Relaxed point defects in Al2SbGa4As5 (P3m1)

Each is one defect in a periodic cell, named by the atoms that it adds and removes. Nearby atoms may have rearranged, and its site needn't be the most stable one. Unless it was free, the lattice is the bulk crystal's, which may come from another functional.

Sb in place of one Ga atom (Al32As80Ga63Sb17, charge +2), loosely relaxed in r2SCAN+rVV10:
192
Lattice="16.154 0 0 8.077 13.9898 0 0 0 20.0018" pbc="T T T"
Al 8.084 2.335 0.008
Al 12.108 2.336 0.009
Al 6.066 5.832 0.006
Al 10.097 5.828 0.012
Al 14.127 5.833 0.002
Al 8.079 9.317 0.008
Al 12.116 9.317 0.002
Al 16.155 9.326 0.015
Al 20.196 9.327 0.015
Al 18.176 12.825 0.013
Al 22.211 12.822 -0.001
Sb 4.193 2.419 2.648
Sb 15.976 2.463 2.643
Sb 10.124 12.593 2.642
Sb 8.072 2.331 2.676
Sb 12.103 2.334 2.677
Sb 6.065 5.817 2.674
Sb 10.097 5.822 2.679
Sb 14.124 5.827 2.67
Sb 18.178 5.848 2.662
Sb 8.077 9.3 2.676
Sb 12.113 9.307 2.672
Sb 16.158 9.326 2.677
Sb 20.197 9.333 2.676
Sb 14.158 12.814 2.662
Sb 18.187 12.818 2.674
Sb 22.226 12.823 2.665
Sb 2.005 1.142 3.679
Ga 10.089 1.15 3.724
Ga 8.08 4.659 3.734
Ga 12.111 4.66 3.735
Ga 10.095 8.147 3.735
Ga 6.043 8.156 3.725
Ga 14.149 8.165 3.729
Ga 18.179 8.179 3.729
Ga 16.175 11.653 3.729
Ga 20.2 11.659 3.729
Ga 6.109 1.115 3.768
Ga 14.074 1.129 3.764
Ga 4.025 4.733 3.767
Ga 16.169 4.763 3.778
Ga 8.023 11.614 3.765
Ga 12.21 11.616 3.777
As 6.081 1.157 6.19
As 10.099 1.166 6.162
As 14.118 1.161 6.187
As 4.044 4.687 6.19
As 8.082 4.665 6.168
As 12.112 4.666 6.169
As 16.152 4.689 6.198
As 6.06 8.162 6.163
As 10.099 8.153 6.169
As 14.138 8.163 6.166
As 18.177 8.166 6.167
As 8.067 11.643 6.188
As 12.137 11.642 6.196
As 16.162 11.658 6.167
As 20.195 11.659 6.167
As 2.021 1.165 6.302
Ga 8.1 2.342 6.985
Ga 12.098 2.343 6.985
Ga 4.106 2.369 6.987
Ga 16.092 2.369 6.991
Ga 6.08 5.842 6.985
Ga 10.096 5.827 6.983
Ga 14.113 5.842 6.986
Ga 18.177 5.851 6.999
Ga 8.08 9.302 6.984
Ga 12.116 9.3 6.988
Ga 16.156 9.328 6.976
Ga 20.198 9.328 6.976
Ga 10.1 12.749 6.991
Ga 14.156 12.814 6.998
Ga 18.178 12.827 6.976
Ga 22.201 12.816 6.993
As 4.041 2.329 9.435
As 8.08 2.328 9.436
As 12.113 2.328 9.436
As 16.151 2.33 9.438
As 6.062 5.826 9.436
As 10.096 5.823 9.435
As 14.13 5.827 9.436
As 18.173 5.828 9.444
As 8.078 9.318 9.435
As 12.115 9.317 9.438
As 16.155 9.322 9.429
As 20.194 9.322 9.429
As 10.097 12.816 9.438
As 14.137 12.818 9.444
As 18.175 12.818 9.429
As 22.211 12.818 9.44
Ga 2.019 1.163 10.234
Ga 6.066 1.161 10.24
Ga 10.097 1.157 10.237
Ga 14.126 1.16 10.24
Ga 4.042 4.669 10.24
Ga 8.08 4.66 10.238
Ga 12.112 4.66 10.238
Ga 16.15 4.67 10.241
Ga 6.056 8.158 10.237
Ga 10.096 8.152 10.239
Ga 14.139 8.159 10.238
Ga 18.174 8.165 10.238
Ga 8.071 11.647 10.24
Ga 12.122 11.647 10.241
Ga 16.16 11.651 10.237
Ga 20.189 11.651 10.237
As 2.022 1.168 12.689
As 6.062 1.169 12.696
As 10.099 1.166 12.692
As 14.136 1.168 12.695
As 4.043 4.666 12.695
As 8.081 4.666 12.692
As 12.117 4.666 12.692
As 16.155 4.667 12.696
As 6.06 8.163 12.691
As 10.099 8.16 12.692
As 14.139 8.164 12.692
As 18.177 8.166 12.692
As 8.08 11.658 12.696
As 12.12 11.658 12.696
As 16.16 11.659 12.691
As 20.194 11.659 12.691
Ga 4.042 2.334 13.495
Ga 8.084 2.336 13.494
Ga 12.114 2.336 13.494
Ga 16.156 2.334 13.494
Ga 6.064 5.833 13.494
Ga 10.099 5.83 13.496
Ga 14.132 5.833 13.494
Ga 18.176 5.835 13.492
Ga 8.08 9.323 13.494
Ga 12.117 9.323 13.494
Ga 16.157 9.328 13.496
Ga 20.196 9.329 13.496
Ga 10.1 12.824 13.494
Ga 14.141 12.824 13.492
Ga 18.177 12.825 13.496
Ga 22.212 12.824 13.493
As 4.038 2.328 15.962
As 8.078 2.329 15.955
As 12.111 2.329 15.955
As 16.151 2.329 15.961
As 6.059 5.827 15.955
As 10.095 5.824 15.956
As 14.13 5.827 15.955
As 18.172 5.829 15.954
As 8.075 9.319 15.955
As 12.114 9.318 15.955
As 16.154 9.324 15.957
As 20.191 9.323 15.957
As 10.095 12.818 15.961
As 14.137 12.819 15.954
As 18.173 12.819 15.957
As 22.208 12.819 15.955
Al 2.018 1.162 16.743
Al 6.063 1.161 16.739
Al 10.095 1.161 16.748
Al 14.127 1.161 16.738
Al 4.039 4.667 16.737
Al 8.077 4.661 16.747
Al 12.113 4.661 16.746
Al 16.151 4.668 16.736
Al 6.055 8.159 16.749
Al 10.095 8.155 16.746
Al 14.136 8.159 16.747
Al 18.173 8.161 16.749
Al 8.071 11.65 16.737
Al 12.12 11.65 16.735
Al 16.156 11.654 16.75
Al 20.19 11.654 16.75
As 2.018 1.164 19.239
As 6.069 1.162 19.212
As 10.097 1.165 19.218
As 14.124 1.163 19.211
As 4.041 4.675 19.211
As 8.079 4.663 19.216
As 12.115 4.663 19.216
As 16.153 4.679 19.208
As 6.059 8.161 19.218
As 10.098 8.158 19.215
As 14.138 8.163 19.216
As 18.176 8.166 19.219
As 8.07 11.649 19.211
As 12.129 11.649 19.208
As 16.16 11.657 19.22
As 20.194 11.658 19.221
Al 4.05 2.339 19.943
Al 16.14 2.343 19.94
Al 10.1 12.804 19.941
Al 18.174 5.837 19.998
Al 14.142 12.82 19.998

As in place of one Ga atom (Al32As81Ga63Sb16, charge +2), relaxed in r2SCAN+rVV10:
192
Lattice="16.154 0 0 8.077 13.9898 0 0 0 20.0018" pbc="T T T"
Al 8.08 2.336 0.017
Al 12.111 2.335 0.017
Al 6.063 5.827 0.014
Al 10.097 5.827 0.014
Al 14.128 5.829 0.012
Al 18.173 5.834 0.004
Al 8.081 9.315 0.018
Al 12.116 9.319 0.011
Al 16.156 9.327 0.017
Al 20.194 9.326 0.018
Al 14.143 12.821 0.005
Al 18.178 12.822 0.018
Al 22.213 12.82 0.007
Sb 8.057 2.345 2.683
Sb 12.113 2.339 2.683
Sb 4.086 2.36 2.704
Sb 16.074 2.396 2.696
Sb 6.057 5.794 2.681
Sb 10.099 5.825 2.678
Sb 14.124 5.813 2.68
Sb 18.175 5.859 2.667
Sb 8.088 9.306 2.684
Sb 12.099 9.325 2.679
Sb 16.153 9.328 2.68
Sb 20.195 9.33 2.679
Sb 10.128 12.711 2.694
Sb 14.177 12.812 2.668
Sb 18.198 12.818 2.679
Sb 22.225 12.818 2.669
As 1.995 1.142 3.682
Ga 10.087 1.157 3.717
Ga 8.089 4.667 3.745
Ga 12.109 4.661 3.744
Ga 6.048 8.146 3.717
Ga 10.099 8.144 3.745
Ga 14.142 8.163 3.725
Ga 18.176 8.181 3.734
Ga 16.189 11.653 3.735
Ga 20.21 11.653 3.734
Ga 6.083 1.118 3.767
Ga 14.099 1.125 3.762
Ga 4.006 4.708 3.769
Ga 16.181 4.733 3.774
Ga 8.043 11.632 3.764
Ga 12.209 11.645 3.777
As 2.02 1.165 6.174
As 6.078 1.154 6.191
As 10.098 1.162 6.159
As 14.118 1.154 6.187
As 4.037 4.688 6.192
As 8.079 4.664 6.177
As 12.115 4.663 6.177
As 16.153 4.687 6.195
As 6.058 8.161 6.159
As 10.101 8.156 6.177
As 14.142 8.163 6.164
As 18.176 8.166 6.17
As 8.067 11.643 6.189
As 12.143 11.644 6.197
As 16.164 11.657 6.17
As 20.197 11.656 6.17
Ga 8.097 2.337 6.98
Ga 12.099 2.336 6.979
Ga 4.089 2.362 6.966
Ga 16.105 2.359 6.966
Ga 6.073 5.842 6.981
Ga 10.097 5.826 6.979
Ga 14.118 5.841 6.984
Ga 18.172 5.85 7
Ga 8.077 9.304 6.98
Ga 12.122 9.304 6.983
Ga 16.157 9.328 6.978
Ga 20.197 9.325 6.976
Ga 10.101 12.766 6.967
Ga 14.158 12.815 7.001
Ga 18.18 12.825 6.976
Ga 22.203 12.813 6.995
As 4.033 2.323 9.423
As 8.083 2.327 9.432
As 12.113 2.326 9.431
As 16.158 2.323 9.422
As 6.061 5.824 9.433
As 10.096 5.822 9.432
As 14.13 5.826 9.435
As 18.172 5.833 9.445
As 8.077 9.314 9.432
As 12.116 9.316 9.434
As 16.154 9.321 9.431
As 20.194 9.319 9.43
As 10.098 12.823 9.423
As 14.144 12.815 9.446
As 18.177 12.818 9.43
As 22.208 12.811 9.441
Ga 2.019 1.161 10.236
Ga 6.065 1.161 10.231
Ga 10.099 1.156 10.241
Ga 14.13 1.156 10.231
Ga 4.039 4.664 10.232
Ga 8.08 4.658 10.239
Ga 12.113 4.657 10.239
Ga 16.152 4.663 10.232
Ga 6.056 8.155 10.241
Ga 10.097 8.151 10.239
Ga 14.139 8.158 10.242
Ga 18.174 8.166 10.243
Ga 8.076 11.647 10.232
Ga 12.122 11.649 10.232
Ga 16.165 11.649 10.243
Ga 20.187 11.647 10.242
As 2.022 1.167 12.691
As 6.059 1.17 12.69
As 10.099 1.166 12.697
As 14.138 1.167 12.69
As 4.041 4.663 12.69
As 8.08 4.665 12.695
As 12.117 4.663 12.695
As 16.154 4.662 12.69
As 6.061 8.161 12.697
As 10.1 8.161 12.695
As 14.138 8.162 12.697
As 18.176 8.163 12.698
As 8.084 11.658 12.69
As 12.118 11.66 12.69
As 16.159 11.659 12.698
As 20.196 11.658 12.698
Ga 4.041 2.333 13.496
Ga 8.079 2.334 13.499
Ga 12.117 2.332 13.499
Ga 16.154 2.333 13.496
Ga 6.06 5.829 13.499
Ga 10.098 5.829 13.5
Ga 14.134 5.83 13.499
Ga 18.174 5.829 13.495
Ga 8.08 9.326 13.499
Ga 12.117 9.327 13.498
Ga 16.156 9.328 13.502
Ga 20.196 9.327 13.502
Ga 10.099 12.823 13.496
Ga 14.137 12.827 13.495
Ga 18.177 12.826 13.503
Ga 22.216 12.824 13.495
As 4.036 2.327 15.963
As 8.075 2.327 15.962
As 12.114 2.326 15.962
As 16.151 2.327 15.963
As 6.055 5.823 15.962
As 10.094 5.824 15.96
As 14.131 5.825 15.961
As 18.17 5.825 15.96
As 8.076 9.321 15.962
As 12.114 9.322 15.961
As 16.151 9.322 15.963
As 20.192 9.321 15.964
As 10.095 12.818 15.963
As 14.134 12.821 15.96
As 18.174 12.821 15.964
As 22.213 12.819 15.961
Al 2.017 1.161 16.742
Al 16.151 4.661 16.749
Al 12.118 11.654 16.748
Al 6.057 1.163 16.751
Al 10.095 1.162 16.756
Al 14.132 1.16 16.751
Al 4.035 4.66 16.75
Al 8.076 4.659 16.753
Al 12.113 4.659 16.752
Al 6.057 8.156 16.756
Al 10.096 8.155 16.752
Al 14.134 8.157 16.754
Al 18.172 8.159 16.751
Al 8.077 11.651 16.751
Al 16.156 11.654 16.751
Al 20.193 11.653 16.752
As 2.018 1.163 19.232
As 6.06 1.166 19.229
As 10.097 1.164 19.228
As 14.133 1.164 19.229
As 4.038 4.664 19.227
As 8.078 4.662 19.222
As 12.116 4.662 19.222
As 16.153 4.667 19.226
As 6.058 8.159 19.227
As 10.1 8.158 19.221
As 14.139 8.161 19.225
As 18.176 8.163 19.22
As 8.079 11.651 19.229
As 12.123 11.654 19.225
As 16.16 11.657 19.22
As 20.196 11.657 19.221
Al 4.035 2.329 19.983
Al 16.153 2.332 19.98
Al 10.1 12.819 19.979

Ga in place of one As atom (Al32As79Ga65Sb16, charge -2), relaxed in r2SCAN+rVV10:
192
Lattice="16.154 0 0 8.077 13.9898 0 0 0 20.0018" pbc="T T T"
Al 4.033 2.331 0
Al 8.075 2.334 0.005
Al 12.118 2.336 0.005
Al 16.161 2.332 0
Al 6.057 5.83 0.007
Al 10.096 5.832 0.007
Al 14.137 5.831 0.005
Al 18.174 5.834 0.005
Al 8.077 9.332 0.006
Al 12.113 9.33 0.005
Al 16.153 9.328 0.006
Al 20.194 9.33 0.007
Al 10.096 12.836 0
Al 14.133 12.825 0.006
Al 18.171 12.826 0.006
Al 22.21 12.828 0.006
Sb 4.042 2.332 2.665
Sb 8.082 2.333 2.665
Sb 12.113 2.335 2.664
Sb 16.155 2.332 2.665
Sb 6.064 5.831 2.667
Sb 10.098 5.829 2.672
Sb 14.134 5.831 2.664
Sb 18.175 5.832 2.663
Sb 8.08 9.324 2.665
Sb 12.117 9.322 2.665
Sb 16.155 9.325 2.671
Sb 20.195 9.326 2.672
Sb 10.098 12.825 2.665
Sb 14.139 12.821 2.663
Sb 18.174 12.823 2.671
Sb 22.209 12.823 2.663
Ga 2.02 1.168 3.713
Ga 6.06 1.165 3.703
Ga 10.097 1.167 3.713
Ga 14.132 1.167 3.703
Ga 4.041 4.666 3.703
Ga 8.078 4.662 3.714
Ga 12.118 4.664 3.714
Ga 16.154 4.666 3.703
Ga 6.061 8.161 3.714
Ga 10.097 8.163 3.714
Ga 14.134 8.16 3.714
Ga 18.174 8.159 3.715
Ga 8.076 11.658 3.702
Ga 12.116 11.656 3.703
Ga 16.153 11.658 3.715
Ga 20.194 11.659 3.715
As 6.062 1.165 6.139
As 14.132 1.167 6.14
As 4.041 4.67 6.139
As 16.159 4.671 6.14
As 8.072 11.661 6.139
As 12.119 11.66 6.139
As 2.019 1.171 6.15
As 10.097 1.167 6.155
As 8.078 4.665 6.156
As 12.119 4.667 6.156
As 6.059 8.164 6.156
As 10.096 8.164 6.156
As 14.135 8.164 6.156
As 18.176 8.163 6.158
As 16.153 11.66 6.157
As 20.192 11.663 6.157
Ga 4.052 2.341 6.955
Ga 8.075 2.33 6.961
Ga 12.119 2.332 6.962
Ga 16.142 2.343 6.957
Ga 6.057 5.83 6.962
Ga 10.098 5.831 6.965
Ga 14.143 5.829 6.963
Ga 18.177 5.827 6.965
Ga 8.077 9.335 6.962
Ga 12.116 9.333 6.964
Ga 16.156 9.328 6.966
Ga 20.194 9.33 6.965
Ga 10.096 12.814 6.953
Ga 14.13 12.828 6.964
Ga 18.172 12.825 6.965
Ga 22.215 12.83 6.964
As 4.03 2.325 9.383
As 8.07 2.327 9.415
As 12.116 2.327 9.417
As 16.16 2.322 9.385
As 6.052 5.829 9.418
As 10.095 5.83 9.423
As 14.143 5.825 9.419
As 18.174 5.815 9.421
As 8.072 9.335 9.417
As 12.115 9.334 9.42
As 16.153 9.326 9.424
As 20.188 9.328 9.423
As 10.091 12.834 9.38
As 14.12 12.829 9.42
As 18.167 12.823 9.423
As 22.216 12.829 9.42
Ga 6.037 1.18 10.236
Ga 10.092 1.173 10.224
Ga 14.151 1.181 10.234
Ga 4.043 4.637 10.234
Ga 16.154 4.634 10.237
Ga 8.072 4.662 10.223
Ga 12.119 4.662 10.223
Ga 18.171 8.148 10.228
Ga 6.06 8.161 10.223
Ga 10.092 8.169 10.223
Ga 14.127 8.157 10.225
Ga 8.095 11.672 10.234
Ga 12.086 11.671 10.236
Ga 16.137 11.664 10.228
Ga 20.197 11.667 10.228
Ga 2.019 1.166 10.301
Ga 2.028 1.178 12.671
As 6.07 1.199 12.692
As 10.096 1.173 12.681
As 14.122 1.192 12.69
As 16.136 4.649 12.695
As 4.068 4.664 12.691
As 8.081 4.671 12.683
As 12.121 4.666 12.684
As 6.061 8.168 12.68
As 10.099 8.174 12.683
As 14.133 8.163 12.682
As 18.167 8.151 12.688
As 8.087 11.65 12.691
As 12.089 11.66 12.693
As 16.143 11.669 12.688
As 20.194 11.66 12.688
Ga 3.965 2.295 13.46
Ga 8.079 2.324 13.476
Ga 12.116 2.322 13.477
Ga 16.23 2.276 13.46
Ga 6.048 5.844 13.474
Ga 10.102 5.838 13.479
Ga 14.159 5.837 13.472
Ga 18.175 5.8 13.467
Ga 8.065 9.346 13.474
Ga 16.152 9.331 13.478
Ga 20.188 9.325 13.478
Ga 12.131 9.351 13.469
Ga 14.105 12.846 13.465
Ga 18.171 12.827 13.479
Ga 22.226 12.842 13.465
Ga 10.081 12.928 13.464
As 8.074 2.327 15.947
As 12.108 2.328 15.948
As 6.054 5.835 15.946
As 10.093 5.83 15.949
As 14.135 5.831 15.945
As 18.173 5.822 15.944
As 8.069 9.331 15.946
As 12.116 9.328 15.943
As 16.153 9.327 15.947
As 20.188 9.329 15.946
As 14.123 12.827 15.942
As 18.167 12.823 15.946
As 22.212 12.829 15.942
As 4.054 2.342 15.96
As 16.133 2.341 15.96
As 10.089 12.804 15.962
Al 2.017 1.168 16.71
Al 6.043 1.174 16.747
Al 10.091 1.168 16.744
Al 14.141 1.177 16.745
Al 4.041 4.651 16.746
Al 8.071 4.662 16.734
Al 12.117 4.663 16.734
Al 16.15 4.651 16.745
Al 6.057 8.163 16.742
Al 10.093 8.168 16.732
Al 14.129 8.16 16.739
Al 18.171 8.152 16.738
Al 8.083 11.666 16.748
Al 12.097 11.663 16.745
Al 16.14 11.664 16.737
Al 20.197 11.666 16.738
As 2.02 1.171 19.195
As 6.06 1.166 19.217
As 10.097 1.171 19.214
As 14.133 1.169 19.216
As 4.039 4.67 19.216
As 8.078 4.667 19.206
As 12.116 4.669 19.205
As 16.156 4.671 19.215
As 6.06 8.163 19.213
As 10.094 8.163 19.204
As 14.132 8.164 19.211
As 18.175 8.167 19.21
As 8.073 11.662 19.218
As 12.116 11.659 19.216
As 16.153 11.66 19.21
As 20.191 11.663 19.21
